Relaxed structures from a DFT study of interstitial H in amorphous In2O3

They can include metastable forms and reference structures, such as a clean host or a free molecule. Learned potentials proposed many of the starting structures, and made any amorphous part.

A periodic cell (1 H, 72 In and 108 O atoms, charge -1), relaxed in HSE06:
181
Lattice="13.5484 0 0 0 13.5484 0 0 0 13.5484" pbc="T T T"
In 0.511 2.579 0.076
O 5.263 4.737 0.081
In 9.605 6.343 0.182
In 3.885 11.254 0.295
O 10.949 10.83 0.58
In 12.827 6.664 0.675
O 0.743 11.38 0.686
In 11.293 3.707 0.789
O 1.116 0.762 0.86
O 9.779 8.288 0.982
O 12.833 8.733 1.067
O 2.762 9.502 1.117
O 3.027 6.283 1.151
In 12.41 12.189 1.197
O 4.397 2.258 1.338
In 4.316 8.018 1.261
In 9.078 10.319 1.316
O 5.722 11.116 1.313
In 6.766 5.473 1.415
In 3.03 0.611 1.609
In 9.345 0.764 1.575
In 3.697 4.332 1.587
O 11.148 5.698 1.585
O 8.241 12.54 1.605
O 13.07 3.052 1.945
O 6.173 7.357 1.974
O 10.335 2.585 2.217
O 8.631 5.183 2.165
O 0.48 6.056 2.194
O 3.122 12.127 2.154
O 11.262 0.029 2.252
O 7.813 1.959 2.51
In 1.63 10.771 2.631
O 5.491 4.323 2.838
O 5.379 0.056 3.046
In 5.848 2.042 2.964
In 12.26 9.233 3.021
O 13.153 11.319 3.032
In 6.729 12.011 3.003
O 2.341 3.857 3.105
O 8.046 10.195 3.111
In 1.792 7.213 3.164
In 10.023 6.397 3.346
O 3.652 7.996 3.339
In 11.964 1.741 3.366
In 0.335 4.404 3.371
In 8.904 3.425 3.593
O 0.758 8.978 3.638
O 2.666 0.772 3.709
In 6.83 8.464 3.652
O 11.74 7.416 3.958
O 10.911 10.431 4.021
In 3.807 12.633 4.19
H 4.428 6.884 4.261
O 8.525 7.45 4.34
O 5.35 11.15 4.355
O 12.72 3.311 4.618
O 2.657 10.775 4.577
In 2.784 2.584 4.667
O 10.088 4.816 4.67
O 12.754 0.462 4.81
O 4.906 2.387 4.798
In 12.156 12.044 4.757
O 1.061 6.143 4.905
In 4.303 9.319 4.922
In 9.143 10.8 4.941
O 7.811 12.491 4.948
O 10.048 2.01 4.986
O 7.327 3.7 4.996
In 5.447 4.565 5.017
O 4.664 6.485 5.133
In 12.667 6.849 5.719
In 1.119 9.642 5.654
In 9.135 0.418 5.935
In 11.216 3.694 6.012
O 3.557 4.243 6.028
O 0.113 11.377 6.024
O 10.408 12.269 6.022
O 1.523 2.433 6.245
O 7.926 9.687 6.163
In 6.145 11.561 6.223
In 2.783 6.207 6.278
O 2.675 8.362 6.265
O 4.627 13.148 6.27
In 8.43 7.534 6.409
In 13.463 1.194 6.591
In 5.519 1.628 6.611
O 13.066 8.636 6.593
O 5.01 9.864 6.845
O 7.499 1.281 6.951
In 7.883 3.871 6.974
O 7.225 5.886 6.974
O 12.257 5.355 7.07
O 10.4 7.433 7.09
O 12.271 2.647 7.559
O 5.995 3.478 7.643
O 9.781 3.971 7.662
In 2.68 3.27 7.78
O 1.447 0.218 7.929
O 1.726 5.298 7.877
In 0.503 11.812 8.001
O 7.126 11.991 7.959
In 3.411 13.196 7.976
O 12.571 13.341 8.006
O 9.704 0.534 8.145
O 4.057 1.677 8.096
In 11.567 9.016 8.06
In 3.569 8.979 8.152
O 2.456 11.042 8.184
O 4.253 6.872 8.258
In 7.887 10.096 8.264
O 9.96 10.408 8.31
O 7.848 8.013 8.432
In 10.838 12.303 8.352
In 13.457 4.444 8.63
In 10.645 5.936 8.574
In 6.275 6.464 8.764
In 7.724 0.213 8.857
O 12.614 10.634 8.929
In 10.649 2.411 9.018
O 1.135 2.83 9.303
O 11.973 7.486 9.415
O 1.881 8.113 9.483
In 5.427 3.069 9.633
O 3.528 4.04 9.595
In 2.719 6.154 9.612
In 0.348 0.887 9.736
O 11.628 4.383 9.717
O 4.292 9.72 9.929
O 6.374 1.245 10.045
O 3.768 12.882 9.954
O 9.224 6.057 10.149
O 11.957 1.366 10.239
O 9.043 2.646 10.342
O 6.393 4.864 10.314
O 7.564 9.994 10.342
In 2.804 11.089 10.305
O 0.836 12.383 10.425
O 0.524 5.615 10.491
In 8.54 7.987 10.51
O 6.439 7.539 10.648
In 0.134 7.776 10.561
O 10.803 12.252 10.6
O 8.128 12.944 10.767
In 12.619 11.362 10.945
In 2.493 2.973 11.112
In 9.109 11.158 11.236
In 8.403 4.476 11.342
O 9.995 9.221 11.343
In 5.731 9.508 11.358
In 4.888 0.057 11.456
O 4.405 2.209 11.489
O 3.5 5.998 11.527
In 12.045 5.099 11.586
In 8.058 1.293 11.688
O 1.223 1.402 11.653
O 13.023 9.543 11.788
In 11.334 0.705 12.044
In 5.547 6.246 12.046
O 5.311 11.464 12.126
O 2.348 10.866 12.264
O 7.449 3.072 12.589
O 11.487 6.956 12.566
O 10.216 4.563 12.653
O 0.88 7.506 12.67
O 12.693 12.795 12.661
In 1.345 12.996 12.698
O 6.344 0.561 12.918
In 1.952 5.768 12.88
O 7.692 6.017 12.92
O 5.075 8.202 12.89
O 12.115 2.396 12.956
In 11.239 9.034 13.018
O 8.179 10.679 13.03
O 9.559 0.713 13.055
In 5.556 2.647 13.16
O 2.303 3.693 13.158
O 13.354 4.841 13.195
O 3.449 13.29 13.155
In 1.058 9.503 13.308
In 6.861 12.162 13.474

A periodic cell (72 In and 108 O atoms), relaxed in r2SCAN:
180
Lattice="13.5484 0 0 0 13.5484 0 0 0 13.5484" pbc="T T T"
In 0.512 2.652 0.1
In 9.628 6.376 0.149
O 5.286 4.739 0.155
In 3.873 11.328 0.305
O 10.996 10.901 0.435
In 12.855 6.685 0.671
O 0.779 11.423 0.693
In 11.208 3.703 0.827
O 1.005 0.782 0.882
O 9.829 8.308 0.98
O 2.773 9.578 1.033
O 12.844 8.769 1.059
In 9.178 10.373 1.244
In 12.459 12.217 1.202
O 3.073 6.343 1.26
In 4.337 8.126 1.283
O 5.729 11.067 1.323
O 4.45 2.217 1.48
In 6.758 5.545 1.492
In 2.918 0.671 1.636
In 9.325 0.73 1.6
O 11.158 5.708 1.582
O 8.236 12.498 1.594
In 3.742 4.349 1.666
O 13 3.073 1.942
O 6.206 7.488 2.056
O 10.277 2.562 2.245
O 8.638 5.167 2.181
O 0.487 6.116 2.221
O 3.134 12.18 2.199
O 11.248 13.543 2.296
O 7.765 1.915 2.517
In 1.708 10.708 2.647
O 5.49 4.472 2.936
O 13.208 11.3 3.03
In 6.754 11.862 3.024
In 5.843 1.921 3.107
O 2.286 3.869 3.071
In 12.318 9.203 3.05
O 8.268 10.205 3.084
In 1.91 7.172 3.19
O 3.577 8.32 3.24
In 11.936 1.751 3.386
In 0.291 4.446 3.371
In 10.025 6.374 3.351
O 5.447 13.413 3.373
In 7.018 8.617 3.541
In 8.837 3.412 3.625
O 2.597 0.844 3.728
O 0.805 8.954 3.677
O 11.729 7.39 3.978
O 10.984 10.404 4.075
O 5.785 10.234 4.246
O 8.412 7.35 4.335
In 3.67 12.688 4.266
O 12.677 3.347 4.617
O 2.759 10.795 4.631
In 2.793 2.69 4.683
O 9.997 4.826 4.725
In 12.19 12.074 4.723
O 12.789 0.491 4.795
O 4.842 2.318 4.819
O 1.111 6.128 4.918
O 10.017 2.002 4.993
O 7.233 3.637 5.008
In 9.231 10.758 5.031
O 7.781 12.362 4.973
In 5.546 4.932 5.082
In 4.21 8.988 5.092
O 4.657 6.81 5.278
In 12.732 6.855 5.732
In 1.106 9.705 5.674
In 9.118 0.389 5.947
In 11.195 3.717 6.03
O 3.674 4.297 6.013
O 0.159 11.467 6.014
O 10.436 12.284 6.018
O 7.927 9.573 6.119
In 6.138 11.351 6.131
O 4.655 12.959 6.212
O 1.498 2.561 6.251
In 2.854 6.226 6.331
In 8.419 7.432 6.418
O 2.546 8.375 6.39
In 13.502 1.218 6.582
In 5.531 1.644 6.597
O 13.015 8.695 6.56
O 7.096 5.818 6.87
O 5.016 9.732 6.904
O 7.5 1.266 6.958
In 7.871 3.793 6.98
O 12.263 5.363 7.076
O 10.381 7.401 7.091
O 12.275 2.655 7.558
O 6.011 3.444 7.742
O 9.766 3.971 7.683
In 2.736 3.276 7.789
O 1.48 0.228 7.874
O 1.746 5.282 7.886
O 7.077 11.919 7.904
In 3.438 13.127 7.938
O 4.052 1.61 8.031
In 11.53 9.019 8.049
In 0.495 11.844 8.021
O 12.569 13.388 8
O 9.674 0.5 8.161
O 9.901 10.398 8.246
O 2.454 11.03 8.181
O 4.207 6.851 8.322
In 3.508 8.95 8.252
In 7.83 10.021 8.25
In 10.852 12.286 8.349
O 7.811 7.924 8.421
In 13.466 4.406 8.605
In 10.668 5.93 8.614
In 6.228 6.419 8.758
In 7.685 0.118 8.859
O 12.537 10.688 8.903
In 10.641 2.386 9.008
O 1.179 2.828 9.312
O 11.971 7.493 9.398
O 3.571 4.021 9.613
O 1.865 8.105 9.558
In 0.379 0.911 9.719
In 5.468 3.052 9.717
O 11.631 4.347 9.728
In 2.674 6.117 9.67
O 4.296 9.758 9.966
O 3.727 12.942 9.963
O 6.364 1.187 10.068
O 11.979 1.377 10.229
O 9.211 6.033 10.161
O 7.558 9.96 10.333
In 2.794 11.127 10.307
O 9.05 2.618 10.362
O 6.411 4.866 10.357
O 0.815 12.402 10.369
O 0.531 5.563 10.489
In 8.509 7.951 10.528
O 6.399 7.531 10.648
In 0.092 7.721 10.612
O 10.774 12.279 10.594
O 8.067 12.888 10.809
In 12.597 11.399 10.952
In 2.527 3.005 11.167
In 9.12 11.125 11.221
O 10.012 9.187 11.311
In 8.409 4.457 11.356
In 5.736 9.503 11.392
In 4.893 0.078 11.467
O 4.445 2.234 11.559
In 12.11 4.907 11.643
O 3.507 5.93 11.579
In 8.057 1.266 11.698
O 1.222 1.443 11.683
O 13.036 9.561 11.761
In 11.35 0.78 12.049
In 5.561 6.218 12.071
O 5.284 11.482 12.141
O 2.318 10.97 12.257
O 11.55 6.919 12.528
O 7.454 3.061 12.604
O 12.704 12.854 12.649
O 10.188 4.568 12.672
O 0.917 7.522 12.692
In 1.342 13.034 12.692
O 12.12 2.593 12.83
O 5.094 8.182 12.918
O 6.354 0.553 12.97
In 2.002 5.781 12.99
O 7.674 6.058 12.97
In 11.279 9.02 12.979
O 8.149 10.609 13.003
O 9.585 0.741 13.08
O 13.49 4.868 13.231
O 3.441 13.369 13.201
In 5.587 2.623 13.273
O 2.393 3.676 13.27
In 1.057 9.547 13.282
In 6.87 12.135 13.458
